Computed properties of CoRh4Ni2Cu (P4mm)

CoRh4Ni2Cu was built from CoPt4Ni2Cu (P4mm; itself a constructed crystal) by replacing Pt by Rh.

How was it computed?
The geometry is from PBEsol (420 eV cutoff) under symmetry constraints. Values from the hybrid HSE06 and the machine-learned potential PET-OMat-S follow a separate relaxation.

Computing times, on virtual CPUs of a shared AMD EPYC server
Method | k-points | One run
PBEsol | 13×13×3 | 2.6 min on 1 CPU
r2SCAN | 13×13×3 | 2.1 min on 1 CPU
HSE06 | 11×11×3 | 2 min on 12 CPUs
PET-OMat-S | n/a | under 1 s on 1 CPU
One run is the wall time to compute the 8-atom cell from scratch, at fixed geometry with those k-points, plus any analysis of its bands, orbitals and charges, which differs between methods.

HSE06 tends to make a metal's bands too wide and its moments too large, so a GGA is often nearer to measurement. Bulk CoRh4Ni2Cu was computed with parallel spins. At its relaxed geometry under PBEsol, one antiparallel start ends within 15 meV per magnetic atom, so the true order is left open.

What does the calculation predict?
Property | Method and value
Formation energy (eV/atom) | PBEsol gives 0.077, PET-OMat-S gives 0.065
Spin moment per atom (μB) | PBEsol gives 0.24, HSE06 gives 1.03
Volume per atom (Å³) | PBEsol gives 12.17, PET-OMat-S gives 12.67
Bulk modulus (GPa) | PBEsol gives 241, PET-OMat-S gives 182

It has no band gap in PBEsol, and the states at the Fermi level are mainly Rh d and Ni d. It has none in HSE06 either.

What is known of its stability?
At 0 K, PBEsol finds no imaginary vibration at the zone centre. In PBEsol it is unstable against its elements.

Where are the atoms?
data_CoRh4Ni2Cu
_symmetry_space_group_name_H-M 'P4mm'
_symmetry_Int_Tables_number 99
_cell_length_a 2.616
_cell_length_b 2.616
_cell_length_c 14.229
_cell_angle_alpha 90
_cell_angle_beta 90
_cell_angle_gamma 90
loop_
_atom_site_label
_atom_site_fract_x
_atom_site_fract_y
_atom_site_fract_z
Co1 0 0 0.0006
Ni1 0 0 0.2491
Ni2 0 0 0.4967
Cu1 0 0 0.7489
Rh1 0.5 0.5 0.1245
Rh2 0.5 0.5 0.3728
Rh3 0.5 0.5 0.6188
Rh4 0.5 0.5 0.8798